Relaxed structures from a DFT study of Ag on C's site in SiC (P63mc)

They can include metastable forms and reference structures, such as a clean host or a free molecule. Learned potentials proposed many of the starting structures, and made any amorphous part.

A periodic cell (AgC47Si48, charge -3), relaxed in r2SCAN:
96
Lattice="0 0 10.0772 9.2335 5.3309 0 0 10.6619 0" pbc="T T T"
Si 1.54 2.65 0.009
Si 4.611 2.662 0.015
Si 3.075 5.329 0.015
Si 6.163 5.34 0
Si 1.529 7.997 0.003
Si 4.614 7.997 0.012
Si 7.691 7.988 0.003
Si 3.067 10.67 0.009
Si 6.153 10.663 0.015
Si 9.232 10.662 0.013
Si 7.706 13.331 0
C 4.6 2.656 1.893
C 1.584 2.753 1.883
C 0 5.346 1.893
C 3.079 5.322 1.887
C 6.043 5.338 1.875
C 1.607 7.883 1.879
C 4.629 7.989 1.893
C 7.624 8.112 1.878
C 3.184 10.654 1.883
C 6.154 10.671 1.887
C 7.647 13.237 1.875
Ag 0.012 0.008 1.991
Si 3.051 1.761 2.512
Si 4.575 4.427 2.513
Si 1.549 4.477 2.512
Si 0.004 7.129 2.512
Si 3.115 7.065 2.511
Si 6.172 7.102 2.512
Si 4.658 9.765 2.511
Si 7.678 9.827 2.512
Si 6.127 12.415 2.511
Si 7.434 4.3 2.587
Si 9.211 7.413 2.605
Si 1.794 9.608 2.6
C 3.064 1.768 4.418
C 4.595 4.434 4.408
C 1.546 4.468 4.41
C 0.001 7.123 4.417
C 3.099 7.089 4.41
C 6.169 7.101 4.418
C 4.644 9.766 4.41
C 7.69 9.801 4.411
C 6.138 12.425 4.407
C 7.62 4.4 4.471
C 9.229 7.203 4.49
C 1.62 9.722 4.488
Si 0.004 0.002 4.877
Si 4.612 2.662 5.032
Si 0.001 5.341 5.034
Si 3.081 5.331 5.044
Si 4.626 7.992 5.034
Si 6.158 10.664 5.044
Si 1.534 2.701 5.06
Si 6.131 5.31 5.055
Si 1.575 7.98 5.062
Si 7.699 8.036 5.063
Si 3.106 10.638 5.059
Si 7.664 13.317 5.054
C 1.552 2.686 6.929
C 4.617 2.666 6.926
C 0 5.33 6.926
C 3.078 5.33 6.934
C 6.13 5.335 6.924
C 9.232 5.33 6.856
C 1.55 7.969 6.928
C 4.616 7.997 6.926
C 7.678 8.021 6.928
C 3.102 10.663 6.928
C 6.154 10.663 6.934
C 7.684 13.303 6.923
Si 1.553 0.896 7.512
Si 7.681 6.231 7.503
Si 0.002 8.867 7.503
Si 0.001 3.551 7.553
Si 3.084 3.553 7.576
Si 6.158 3.556 7.552
Si 1.535 6.213 7.572
Si 4.613 6.227 7.57
Si 3.074 8.887 7.551
Si 6.149 8.886 7.572
Si 7.699 11.543 7.57
Si 4.619 11.556 7.575
C 1.571 0.907 9.371
C 7.656 6.244 9.361
C 0.003 8.838 9.358
C 0 3.553 9.454
C 3.084 3.558 9.458
C 6.156 3.555 9.453
C 1.539 6.21 9.456
C 4.606 6.223 9.454
C 3.076 8.886 9.452
C 6.147 8.891 9.455
C 7.692 11.54 9.454
C 4.623 11.554 9.458
Si 9.224 15.985 9.891

A periodic cell (AgC47Si48, charge -1), relaxed in r2SCAN:
96
Lattice="0 0 10.0772 9.2335 5.3309 0 0 10.6619 0" pbc="T T T"
Si 1.56 2.658 0.014
Si 0.01 5.324 0.019
Si 3.09 5.331 0.021
Si 6.177 5.323 0.01
Si 4.627 7.989 0.018
Si 7.721 7.98 0.014
Si 6.161 10.647 0.019
Si 4.627 13.321 0.02
Si 7.714 13.31 0.004
C 4.611 2.663 1.898
C 1.606 2.763 1.903
C 0.003 5.334 1.904
C 6.076 5.349 1.886
C 3.074 5.363 1.897
Ag 8.978 5.428 1.863
C 1.543 7.989 1.884
C 4.623 7.997 1.904
C 7.687 8.03 1.902
C 6.128 10.638 1.896
C 3.111 10.67 1.885
C 7.65 13.196 1.883
Si 3.076 1.791 2.526
Si 4.591 4.445 2.531
Si 1.557 4.494 2.529
Si 3.093 7.11 2.52
Si 6.17 7.102 2.543
Si 1.63 9.752 2.52
Si 4.626 9.762 2.519
Si 7.683 9.798 2.529
Si 6.126 12.399 2.526
Si 9.223 12.44 2.524
Si 0.079 2.081 2.713
Si 7.349 14.853 2.689
C 3.07 1.788 4.426
C 4.597 4.449 4.425
C 1.545 4.473 4.424
C 3.086 7.115 4.412
C 6.169 7.105 4.441
C 1.546 9.777 4.409
C 4.618 9.77 4.414
C 7.685 9.793 4.425
C 6.137 12.423 4.42
C 9.225 12.447 4.422
C 7.628 15.061 4.527
C 0.011 1.876 4.554
Si 4.617 2.671 5.049
Si 9.211 5.353 4.982
Si 1.545 7.999 5.027
Si 4.622 7.998 5.046
Si 3.083 10.665 5.034
Si 9.232 10.671 5.05
Si 1.558 2.716 5.095
Si 3.078 5.348 5.055
Si 6.127 5.32 5.087
Si 7.69 8.037 5.091
Si 6.147 10.66 5.054
Si 7.663 13.297 5.081
C 0.005 5.327 6.939
C 3.088 5.336 6.943
C 1.562 7.981 6.898
C 4.624 7.995 6.936
C 0.009 10.655 6.905
C 3.1 10.656 6.908
C 6.157 10.651 6.942
C 4.625 13.329 6.94
C 7.684 13.289 6.938
C 1.567 2.694 6.952
C 6.142 5.332 6.956
C 7.689 8.011 6.957
Si 7.693 6.223 7.536
Si 0.008 8.839 7.491
Si 1.576 11.566 7.508
Si 0.012 3.553 7.574
Si 3.099 3.563 7.59
Si 1.546 6.216 7.566
Si 4.619 6.226 7.586
Si 3.084 8.884 7.551
Si 6.156 8.88 7.589
Si 7.699 11.53 7.583
Si 4.628 11.55 7.568
Si 6.167 14.209 7.573
C 0.024 8.782 9.334
C 7.709 6.214 9.421
C 1.615 11.57 9.365
C 0.02 3.546 9.47
C 3.101 3.559 9.474
C 1.553 6.203 9.459
C 4.626 6.219 9.469
C 3.09 8.881 9.452
C 6.168 8.87 9.476
C 4.64 11.547 9.458
C 7.701 11.523 9.468
C 6.173 14.207 9.468
Si 0.092 10.574 9.785
Si 1.547 7.981 10.065
Si 3.096 10.665 10.07

A periodic cell (AgC47Si48, charge -1, atomic moments summing to 1.1 μB), relaxed in r2SCAN:
96
Lattice="0 0 10.0772 9.2335 5.3309 0 0 10.6619 0" pbc="T T T"
Si 4.616 2.666 0.007
Si 0.003 5.336 0.008
Si 3.079 5.335 0.009
Si 4.622 7.997 0.008
Si 6.157 10.662 0.009
C 1.587 2.747 1.88
C 4.601 2.656 1.884
C 0.001 5.338 1.893
C 3.069 5.331 1.886
C 6.037 5.356 1.864
C 1.584 7.936 1.882
C 4.624 7.994 1.893
C 7.662 8.069 1.88
C 3.162 10.66 1.882
C 6.146 10.655 1.885
C 7.656 13.207 1.865
Ag 9.105 5.271 1.961
Si 3.071 1.774 2.512
Si 4.582 4.431 2.517
Si 1.55 4.485 2.513
Si 0.001 7.116 2.515
Si 3.109 7.076 2.513
Si 6.164 7.104 2.515
Si 4.656 9.762 2.513
Si 7.68 9.818 2.514
Si 6.128 12.414 2.517
Si 0.023 2.052 2.588
Si 1.771 9.661 2.587
Si 7.287 14.863 2.657
C 3.073 1.774 4.413
C 4.598 4.441 4.413
C 1.541 4.46 4.41
C -0.001 7.12 4.416
C 3.091 7.099 4.41
C 6.166 7.101 4.416
C 4.632 9.766 4.409
C 7.693 9.788 4.41
C 6.143 12.422 4.412
C 0.007 1.835 4.46
C 1.59 9.749 4.461
C 7.638 15.069 4.498
Si 4.617 2.666 5.035
Si 0.001 5.339 5.035
Si 3.077 5.333 5.045
Si 9.232 5.33 4.973
Si 1.559 7.982 5.049
Si 4.625 7.992 5.036
Si 7.693 8.019 5.049
Si 6.157 10.659 5.045
Si 1.55 2.691 5.053
Si 6.127 5.321 5.066
Si 3.105 10.658 5.051
Si 7.671 13.304 5.066
C 0.004 0.002 6.896
C 1.553 2.687 6.924
C 4.621 2.668 6.926
C 0.003 5.332 6.924
C 3.078 5.335 6.931
C 6.135 5.335 6.935
C 1.553 7.983 6.922
C 4.62 7.998 6.925
C 7.69 8.015 6.922
C 3.101 10.663 6.923
C 6.158 10.659 6.931
C 7.688 13.305 6.936
Si 1.566 0.905 7.511
Si 7.68 6.234 7.513
Si 0.005 8.864 7.514
Si 0.005 3.557 7.556
Si 3.089 3.562 7.566
Si 1.54 6.216 7.566
Si 4.611 6.227 7.57
Si 3.084 8.888 7.555
Si 6.154 8.887 7.566
Si 7.698 11.539 7.57
Si 4.628 11.556 7.565
Si 6.16 14.217 7.562
C 1.588 0.916 9.383
C 7.671 6.246 9.386
C 0.013 8.852 9.387
C 0.008 3.558 9.453
C 3.09 3.565 9.452
C 1.542 6.218 9.454
C 4.61 6.228 9.452
C 3.085 8.889 9.451
C 6.155 8.889 9.453
C 7.697 11.54 9.453
C 4.63 11.556 9.451
C 6.162 14.218 9.457
Si 0.021 0.012 9.829
Si 1.552 2.673 10.074
Si 6.157 5.339 10.073
Si 1.545 7.996 10.074
Si 7.697 8.002 10.072
Si 3.09 10.669 10.074
Si 7.703 13.323 10.073

A periodic cell (AgC47Si48, charge +1), relaxed in r2SCAN:
96
Lattice="0 0 10.0772 9.2335 5.3309 0 0 10.6619 0" pbc="T T T"
Si 1.546 2.672 0.008
Si 0.006 5.329 0.002
Si 4.626 7.986 0.002
Si 6.153 10.646 -0.001
Si 4.621 13.319 0.004
Ag 9.144 5.563 1.828
C 1.646 2.787 1.887
C 0.016 5.342 1.889
C 6.104 5.336 1.869
C 3.095 5.382 1.88
C 1.547 8.005 1.884
C 4.638 8.001 1.89
C 7.704 8.011 1.888
C 6.15 10.637 1.882
C 3.129 10.677 1.888
C 7.658 13.211 1.863
C 4.629 13.33 1.891
Si 3.096 1.797 2.534
Si 4.585 4.447 2.518
Si 1.582 4.516 2.524
Si 0.005 7.105 2.519
Si 3.112 7.118 2.519
Si 6.172 7.107 2.532
Si 4.651 9.765 2.522
Si 7.702 9.8 2.524
Si 6.128 12.386 2.516
Si 7.463 14.903 2.513
Si 1.725 9.717 2.608
Si 0.111 2.233 2.75
C 3.081 1.786 4.428
C 4.62 4.446 4.406
C 1.561 4.468 4.42
C 0.013 7.114 4.409
C 3.099 7.115 4.408
C 6.178 7.117 4.421
C 4.629 9.778 4.415
C 7.7 9.793 4.416
C 6.154 12.436 4.404
C 7.693 15.094 4.382
C 1.573 9.77 4.453
C 0.024 1.865 4.552
Si 0.013 0.022 5.003
Si 4.627 2.671 5.041
Si 0.013 5.338 5.043
Si 3.096 5.344 5.047
Si 6.154 5.336 5.026
Si 1.561 7.981 5.042
Si 4.631 8.004 5.042
Si 6.159 10.668 5.046
Si 7.697 13.309 5.025
Si 1.581 2.712 5.104
Si 7.689 8.041 5.086
Si 3.106 10.675 5.059
C 0.009 5.328 6.928
C 3.089 5.329 6.93
C 6.152 5.322 6.904
C 1.562 7.979 6.909
C 4.625 7.997 6.927
C 7.69 8.016 6.948
C 3.09 10.661 6.937
C 6.155 10.657 6.93
C 4.625 13.326 6.927
C 7.685 13.307 6.896
C 9.231 15.983 6.913
C 1.565 2.679 6.968
Si 7.668 6.233 7.502
Si 0.004 8.828 7.478
Si 1.558 11.556 7.533
Si 6.162 14.209 7.545
Si 0.01 3.558 7.571
Si 3.103 3.56 7.579
Si 1.55 6.21 7.56
Si 4.62 6.221 7.553
Si 3.087 8.879 7.556
Si 6.152 8.887 7.573
Si 7.697 11.534 7.551
Si 4.627 11.554 7.566
C 9.232 14.102 9.347
C 4.617 6.215 9.442
C 7.655 6.225 9.391
C 7.691 11.52 9.441
C 6.164 14.204 9.444
C 0.011 3.55 9.463
C 3.092 3.55 9.464
C 1.548 6.208 9.453
C 3.084 8.876 9.453
C 6.16 8.874 9.462
C 1.529 11.53 9.454
C 4.617 11.544 9.458
Si 9.175 15.878 9.693
Si 3.085 5.331 10.076
Si 6.14 5.318 10.056
Si 1.55 7.981 10.062
Si 7.71 7.996 10.069
Si 3.083 10.648 10.076
Si 7.684 13.284 10.052

A periodic cell (AgC47Si48, charge +1, atomic moments summing to 1.1 μB), relaxed in r2SCAN:
96
Lattice="0 0 10.0772 9.2335 5.3309 0 0 10.6619 0" pbc="T T T"
Si 0.008 5.331 0.005
Si 3.086 5.332 0
Si 4.627 7.991 0.004
Si 6.16 10.651 0
Si 4.621 13.321 0.005
Ag 9.032 5.423 1.787
C 1.592 2.742 1.889
C 4.611 2.663 1.892
C 0 5.337 1.894
C 6.098 5.335 1.887
C 3.073 5.357 1.881
C 1.541 7.979 1.876
C 4.623 7.994 1.892
C 7.681 8.026 1.892
C 6.137 10.64 1.882
C 3.11 10.67 1.878
C 7.654 13.236 1.883
Si 3.079 1.787 2.529
Si 4.572 4.44 2.526
Si 1.557 4.499 2.522
Si 3.097 7.102 2.519
Si 6.156 7.106 2.54
Si 4.636 9.759 2.519
Si 7.681 9.807 2.526
Si 6.118 12.389 2.522
Si 9.224 12.435 2.528
Si 1.69 9.7 2.558
Si 0.049 2.118 2.685
Si 7.37 14.879 2.682
C 3.072 1.781 4.42
C 4.601 4.442 4.417
C 1.541 4.461 4.414
C 3.084 7.111 4.407
C 6.163 7.104 4.43
C 1.548 9.772 4.418
C 4.619 9.768 4.408
C 7.689 9.785 4.417
C 6.14 12.427 4.413
C 9.227 12.444 4.419
C 0.006 1.841 4.506
C 7.643 15.071 4.498
Si 4.614 2.666 5.046
Si -0.001 5.336 5.046
Si 3.076 5.341 5.048
Si 9.223 5.339 5.008
Si 1.545 7.984 5.032
Si 4.618 7.997 5.044
Si 3.094 10.666 5.037
Si 6.15 10.659 5.048
Si 1.564 2.703 5.075
Si 6.122 5.331 5.075
Si 7.679 8.026 5.075
Si 7.674 13.29 5.071
C 1.558 2.69 6.935
C 0.004 5.327 6.931
C 3.085 5.333 6.932
C 6.142 5.329 6.942
C 1.557 7.983 6.903
C 4.621 7.996 6.929
C 7.69 8.009 6.943
C 0.006 10.657 6.918
C 3.099 10.656 6.908
C 6.158 10.654 6.932
C 4.622 13.327 6.932
C 7.683 13.299 6.931
Si 7.676 6.231 7.518
Si 0.006 8.833 7.489
Si 3.084 8.883 7.548
Si 1.585 11.572 7.495
Si 0.008 3.556 7.564
Si 3.095 3.563 7.572
Si 1.545 6.212 7.558
Si 4.614 6.226 7.57
Si 6.152 8.885 7.572
Si 7.698 11.532 7.569
Si 4.63 11.55 7.559
Si 6.159 14.209 7.563
C 7.692 6.22 9.421
C 0.012 8.805 9.361
C 3.088 8.881 9.448
C 1.609 11.577 9.372
C 0.012 3.553 9.459
C 3.093 3.557 9.461
C 1.55 6.21 9.45
C 4.625 6.219 9.458
C 6.165 8.876 9.461
C 4.633 11.548 9.451
C 7.699 11.534 9.458
C 6.164 14.209 9.458
Si 0.066 10.615 9.651
Si 1.551 2.674 10.071
Si 6.156 5.317 10.072
Si 1.552 7.983 10.057
Si 7.712 7.999 10.073
Si 3.099 10.658 10.06
Si 7.693 13.31 10.067

A periodic cell (AgC47Si48, charge +3), relaxed in r2SCAN:
96
Lattice="0 0 10.0772 9.2335 5.3309 0 0 10.6619 0" pbc="T T T"
Si 1.54 2.691 0.003
Si 4.617 2.665 0.009
Si 0.007 5.342 0.011
Si 3.084 5.336 0.006
Si 6.147 5.319 -0.001
Si 1.566 7.995 0
Si 4.63 7.996 0.01
Si 7.707 8.02 -0.001
Si 3.1 10.65 0.003
Si 6.163 10.664 0.006
Si 7.68 13.326 0
Ag 0.019 0.012 1.375
C 1.559 2.681 1.901
C 4.621 2.668 1.896
C 0.007 5.336 1.897
C 3.08 5.339 1.889
C 6.148 5.342 1.896
C 1.546 7.98 1.897
C 4.624 7.999 1.897
C 7.684 8.01 1.896
C 3.101 10.671 1.901
C 6.162 10.659 1.889
C 7.699 13.315 1.897
Si 3.095 1.787 2.546
Si 4.598 4.436 2.533
Si 1.551 4.478 2.533
Si 0.004 7.097 2.543
Si 3.107 7.092 2.534
Si 6.149 7.117 2.542
Si 4.654 9.766 2.533
Si 7.696 9.806 2.534
Si 6.139 12.425 2.533
Si 0.004 2.001 2.644
Si 7.522 4.343 2.635
Si 1.733 9.665 2.644
C 3.086 1.781 4.431
C 4.617 4.442 4.418
C 1.546 4.453 4.419
C 0.006 7.109 4.428
C 3.09 7.108 4.419
C 6.16 7.112 4.428
C 4.63 9.773 4.419
C 7.701 9.784 4.419
C 6.156 12.438 4.418
C 0.006 1.791 4.481
C 7.691 4.44 4.472
C 1.554 9.771 4.481
Si 0.006 0.003 5.065
Si 1.572 2.695 5.054
Si 4.627 2.671 5.053
Si 0.007 5.331 5.053
Si 3.085 5.335 5.05
Si 6.128 5.345 5.052
Si 1.554 7.965 5.053
Si 4.621 8.002 5.053
Si 7.675 8.025 5.054
Si 3.12 10.675 5.054
Si 6.163 10.665 5.05
Si 7.693 13.296 5.052
C 1.555 2.702 6.927
C 4.624 2.669 6.937
C 0.007 5.334 6.938
C 3.085 5.334 6.935
C 6.13 5.326 6.924
C 1.57 7.975 6.927
C 4.623 8 6.938
C 7.692 8.032 6.927
C 3.118 10.657 6.927
C 6.162 10.665 6.935
C 7.677 13.306 6.925
C 0.007 0.003 7.049
Si 7.585 6.29 7.497
Si 0.007 8.752 7.498
Si 1.665 11.622 7.501
Si 0.008 3.569 7.57
Si 3.103 3.573 7.575
Si 6.153 3.551 7.569
Si 1.551 6.2 7.574
Si 4.603 6.23 7.574
Si 3.096 8.883 7.57
Si 6.146 8.903 7.574
Si 7.697 11.532 7.574
Si 4.646 11.561 7.575
Si 0.004 0.002 9.092
C 1.577 0.91 9.426
C 7.672 6.24 9.422
C 0.007 8.853 9.422
C 0.008 3.562 9.461
C 3.084 3.559 9.466
C 6.16 3.556 9.46
C 1.547 6.225 9.465
C 4.625 6.222 9.466
C 3.089 8.887 9.462
C 6.165 8.888 9.465
C 4.624 11.552 9.466
C 7.702 11.555 9.466

A periodic cell (AgC47Si48, charge -2, atomic moments summing to 0.5 μB), relaxed in r2SCAN:
96
Lattice="0 0 10.0772 9.2335 5.3309 0 0 10.6619 0" pbc="T T T"
Si 4.614 2.669 0.012
Si 3.074 5.336 0.013
Si 1.531 8.013 0.005
Si 4.615 8.002 0.01
Si 3.07 10.677 0.006
Si 6.155 10.668 0.013
Si 9.231 10.671 0.011
Si 7.705 13.34 0
C 1.571 2.73 1.882
C 0.002 5.341 1.894
C 3.068 5.318 1.886
C 6.03 5.354 1.871
C 1.59 7.927 1.888
C 4.625 7.994 1.893
C 7.665 8.057 1.881
C 6.161 10.649 1.886
C 3.184 10.666 1.887
C 7.654 13.229 1.873
C 4.604 13.318 1.888
Ag 9.198 15.858 1.929
Si 4.578 4.429 2.516
Si 1.545 4.474 2.512
Si 0.003 7.129 2.518
Si 3.105 7.074 2.514
Si 6.161 7.102 2.512
Si 4.658 9.763 2.515
Si 7.69 9.81 2.512
Si 3.068 12.428 2.513
Si 6.133 12.412 2.514
Si 0.012 1.969 2.563
Si 7.345 4.262 2.636
Si 1.816 9.651 2.656
C 0.003 1.832 4.449
C 4.596 4.434 4.411
C 1.541 4.459 4.409
C 0.003 7.124 4.42
C 3.097 7.089 4.412
C 6.165 7.099 4.414
C 4.642 9.764 4.412
C 7.698 9.79 4.407
C 3.073 12.429 4.416
C 6.143 12.42 4.409
C 7.626 4.405 4.494
C 1.625 9.729 4.519
Si 0.009 10.649 4.93
Si 1.542 2.686 5.044
Si 0.003 5.342 5.034
Si 3.078 5.328 5.045
Si 4.626 7.991 5.037
Si 7.699 8.02 5.04
Si 6.163 10.659 5.044
Si 4.617 13.323 5.035
Si 6.124 5.314 5.063
Si 1.575 7.975 5.07
Si 3.118 10.648 5.074
Si 7.667 13.31 5.062
C 1.548 2.688 6.916
C 4.62 2.669 6.928
C 0.001 5.335 6.926
C 3.075 5.334 6.934
C 6.125 5.337 6.925
C 9.232 5.335 6.875
C 1.552 7.976 6.934
C 4.616 8 6.928
C 7.687 8.024 6.909
C 3.108 10.667 6.936
C 6.157 10.665 6.933
C 7.684 13.308 6.93
Si 1.56 0.905 7.506
Si 0.002 3.557 7.55
Si 7.671 6.241 7.492
Si 0.002 8.87 7.51
Si 3.083 3.559 7.567
Si 6.158 3.561 7.559
Si 1.536 6.217 7.576
Si 4.609 6.23 7.571
Si 3.079 8.891 7.56
Si 6.153 8.889 7.565
Si 7.698 11.546 7.571
Si 4.626 11.56 7.577
C 7.638 6.27 9.341
C 1.578 0.925 9.365
C 0.002 8.862 9.373
C 0.001 3.561 9.45
C 3.083 3.567 9.453
C 6.157 3.564 9.457
C 1.537 6.223 9.461
C 4.602 6.23 9.454
C 3.079 8.895 9.458
C 6.15 8.898 9.453
C 7.694 11.548 9.454
C 4.625 11.56 9.46
Si 9.209 5.378 9.832
Si 1.544 2.666 10.074
Si 6.159 5.349 10.074
Si 7.689 7.999 10.069

A periodic cell (AgC47Si48, atomic moments summing to 0.5 μB), relaxed in r2SCAN:
96
Lattice="0 0 10.0772 9.2335 5.3309 0 0 10.6619 0" pbc="T T T"
Si 1.563 2.675 0.004
Si 0.009 5.33 0.017
Si 3.088 5.337 0.014
Si 6.162 5.322 0.008
Si 4.628 7.991 0.015
Si 7.715 7.995 0.006
Si 6.159 10.648 0.015
Si 4.624 13.322 0.017
Si 7.701 13.307 0.006
C 1.631 2.782 1.888
C 0.004 5.332 1.903
C 6.083 5.34 1.888
C 3.081 5.37 1.893
Ag 8.975 5.431 1.888
C 1.539 7.992 1.888
C 4.624 7.993 1.901
C 7.691 8.021 1.896
C 6.124 10.625 1.894
C 3.105 10.667 1.889
C 7.64 13.174 1.881
C 4.615 13.322 1.898
Si 3.084 1.789 2.528
Si 4.585 4.443 2.533
Si 1.567 4.507 2.529
Si 3.096 7.111 2.525
Si 6.164 7.099 2.543
Si 4.626 9.754 2.524
Si 7.683 9.799 2.531
Si 6.12 12.38 2.529
Si 9.222 12.434 2.528
Si 1.654 9.73 2.563
Si 0.104 2.131 2.662
Si 7.346 14.821 2.672
C 3.075 1.781 4.425
C 4.601 4.442 4.425
C 1.545 4.465 4.423
C 3.084 7.112 4.417
C 6.168 7.1 4.436
C 1.551 9.771 4.431
C 4.619 9.765 4.416
C 7.691 9.785 4.425
C 6.142 12.419 4.423
C 9.228 12.444 4.425
C 0.016 1.845 4.502
C 7.639 15.061 4.51
Si 9.219 5.338 5.003
Si 1.544 7.988 5.041
Si 4.622 7.995 5.049
Si 3.092 10.665 5.044
Si 1.564 2.703 5.082
Si 0.001 5.336 5.051
Si 3.079 5.342 5.055
Si 6.128 5.32 5.08
Si 7.691 8.023 5.075
Si 6.15 10.655 5.056
Si 4.619 13.327 5.05
Si 7.671 13.292 5.082
C 1.562 2.688 6.944
C 0.006 5.328 6.938
C 3.085 5.336 6.941
C 1.556 7.985 6.916
C 4.623 7.995 6.936
C 7.694 8.009 6.947
C 0.006 10.66 6.916
C 3.099 10.657 6.917
C 6.159 10.653 6.941
C 4.625 13.327 6.939
C 7.688 13.297 6.946
C 6.142 5.33 6.952
Si 7.683 6.228 7.529
Si 0.006 8.848 7.51
Si 1.577 11.567 7.512
Si 0.012 3.555 7.571
Si 3.099 3.564 7.58
Si 1.545 6.215 7.569
Si 4.616 6.225 7.58
Si 3.086 8.883 7.558
Si 6.155 8.882 7.579
Si 7.699 11.531 7.58
Si 4.629 11.55 7.569
Si 6.163 14.21 7.574
C 7.692 6.226 9.422
C 0.016 8.824 9.382
C 1.604 11.574 9.385
C 0.018 3.551 9.466
C 3.101 3.564 9.465
C 1.549 6.213 9.462
C 4.624 6.221 9.465
C 3.089 8.883 9.457
C 6.166 8.875 9.467
C 4.634 11.548 9.461
C 7.7 11.528 9.465
C 6.169 14.209 9.469
Si 0.059 10.63 9.762
Si 1.549 7.989 10.071
Si 3.096 10.662 10.073

A periodic cell (AgC47Si48, atomic moments summing to 1.6 μB), relaxed in r2SCAN:
96
Lattice="0 0 10.0772 9.2335 5.3309 0 0 10.6619 0" pbc="T T T"
Si 1.542 2.67 0.005
Si 4.615 2.664 0.016
Si 0 5.333 0.016
Si 3.078 5.332 0.012
Si 6.152 5.331 0.002
Si 1.543 7.991 0.003
Si 4.619 7.995 0.015
Si 7.693 8.002 0.003
Si 3.083 10.661 0.005
Si 6.155 10.66 0.012
Si 7.693 13.322 0.003
C 1.578 2.734 1.895
C 4.607 2.66 1.902
C -0.001 5.341 1.902
C 3.077 5.33 1.891
C 6.076 5.334 1.892
C 1.58 7.92 1.893
C 4.625 7.991 1.902
C 7.648 8.069 1.893
Ag 0.01 10.662 1.888
C 3.158 10.662 1.895
C 6.155 10.661 1.891
C 7.658 13.258 1.893
Si 3.07 1.773 2.537
Si 4.572 4.432 2.528
Si 1.552 4.486 2.528
Si 0 7.112 2.536
Si 3.11 7.071 2.527
Si 6.158 7.106 2.535
Si 4.662 9.763 2.526
Si 7.679 9.819 2.528
Si 6.125 12.406 2.528
Si 7.43 4.291 2.629
Si 9.226 7.419 2.634
Si 1.806 9.613 2.633
C 3.07 1.772 4.431
C 4.603 4.436 4.421
C 1.542 4.459 4.422
C 0 7.116 4.431
C 3.091 7.098 4.421
C 6.163 7.104 4.429
C 4.631 9.767 4.42
C 7.692 9.789 4.422
C 6.143 12.429 4.421
C 0 1.835 4.484
C 7.646 4.413 4.479
C 1.589 9.744 4.484
Si 0.001 0.001 4.993
Si 1.551 2.694 5.069
Si 4.613 2.663 5.052
Si 0 5.336 5.051
Si 3.08 5.331 5.057
Si 6.128 5.327 5.067
Si 1.558 7.973 5.069
Si 4.623 7.993 5.051
Si 7.684 8.024 5.069
Si 3.108 10.658 5.069
Si 6.156 10.662 5.056
Si 7.677 13.304 5.067
C 1.551 2.686 6.937
C 0.001 5.33 6.939
C 3.079 5.332 6.942
C 6.135 5.33 6.935
C 1.551 7.978 6.936
C 4.616 7.997 6.938
C 7.686 8.017 6.935
C 0.002 10.661 6.909
C 3.1 10.66 6.936
C 6.155 10.661 6.942
C 4.619 13.327 6.94
C 7.683 13.307 6.935
Si 1.569 0.905 7.516
Si 7.669 6.236 7.513
Si 0.001 8.853 7.513
Si 0.002 3.556 7.568
Si 3.088 3.56 7.578
Si 6.156 3.554 7.568
Si 1.54 6.211 7.577
Si 4.611 6.224 7.576
Si 3.08 8.884 7.569
Si 6.149 8.888 7.576
Si 7.696 11.54 7.576
Si 4.626 11.554 7.578
C 1.583 0.914 9.39
C 7.655 6.244 9.387
C 0.002 8.836 9.387
C 0.002 3.555 9.464
C 3.085 3.559 9.466
C 1.54 6.213 9.465
C 4.613 6.223 9.464
C 3.08 8.885 9.465
C 6.152 8.887 9.464
C 7.694 11.543 9.465
C 4.624 11.553 9.466
C 6.157 14.215 9.465
Si 0 10.66 9.751

A periodic cell (AgC47Si48, charge +2, atomic moments summing to 0.5 μB), relaxed in r2SCAN:
96
Lattice="0 0 10.0772 9.2335 5.3309 0 0 10.6619 0" pbc="T T T"
Si 1.559 2.695 0
Si 4.622 2.668 0.012
Si 0.011 5.343 0.013
Si 3.086 5.345 0.01
Si 6.15 5.321 0.014
Si 1.569 8.002 0.007
Si 4.634 8 0.013
Si 7.716 8.02 0.006
Si 3.112 10.664 0
Si 6.17 10.66 0.01
Si 7.684 13.325 0.014
Ag 9.099 5.27 1.431
C 1.579 2.708 1.892
C 0.005 5.336 1.897
C 6.098 5.339 1.902
C 3.066 5.351 1.89
C 1.539 7.999 1.898
C 4.625 7.996 1.897
C 7.697 7.997 1.897
C 6.158 10.638 1.89
C 3.122 10.674 1.893
C 4.623 13.33 1.896
C 7.669 13.263 1.903
Si 3.097 1.789 2.53
Si 4.577 4.441 2.533
Si 1.548 4.481 2.525
Si 3.099 7.105 2.531
Si 6.152 7.106 2.539
Si 4.649 9.76 2.525
Si 7.701 9.792 2.532
Si 6.132 12.4 2.533
Si 9.23 12.433 2.539
Si 0.047 1.96 2.603
Si 1.701 9.724 2.601
Si 7.426 14.94 2.679
C 3.087 1.782 4.419
C 4.609 4.443 4.422
C 1.544 4.458 4.412
C 0.001 7.113 4.429
C 3.088 7.111 4.419
C 6.162 7.105 4.429
C 4.631 9.769 4.412
C 7.702 9.78 4.42
C 6.152 12.43 4.422
C 0.012 1.786 4.46
C 1.55 9.779 4.46
C 7.67 15.088 4.513
Si 1.569 2.695 5.038
Si 4.626 2.67 5.05
Si 0.007 5.333 5.049
Si 3.08 5.338 5.049
Si 1.55 7.978 5.044
Si 4.623 8 5.049
Si 7.686 8.015 5.044
Si 3.117 10.672 5.037
Si 6.162 10.659 5.049
Si 0.001 0.001 5.052
Si 6.122 5.336 5.068
Si 7.683 13.293 5.068
C 1.561 2.71 6.909
C 4.627 2.671 6.937
C 0.01 5.335 6.936
C 3.086 5.342 6.935
C 6.133 5.331 6.942
C 1.566 7.986 6.924
C 4.626 8.001 6.936
C 7.7 8.023 6.925
C 3.127 10.656 6.908
C 6.169 10.662 6.935
C 7.683 13.305 6.942
C 0.017 0.009 7.05
Si 1.675 0.966 7.483
Si 7.609 6.277 7.51
Si 0.008 8.779 7.51
Si 0.014 3.567 7.565
Si 3.105 3.577 7.57
Si 1.551 6.21 7.572
Si 4.606 6.234 7.579
Si 3.097 8.889 7.565
Si 6.154 8.898 7.572
Si 7.702 11.531 7.58
Si 4.65 11.56 7.57
Si 6.157 14.215 7.575
Si 0.058 10.693 9.168
C 1.631 0.941 9.376
C 7.686 6.239 9.438
C 0.014 8.865 9.436
C 0.018 3.562 9.459
C 3.096 3.572 9.461
C 1.549 6.232 9.463
C 4.629 6.228 9.467
C 3.094 8.894 9.459
C 6.172 8.886 9.462
C 4.64 11.555 9.461
C 7.707 11.554 9.467
C 6.166 14.22 9.466
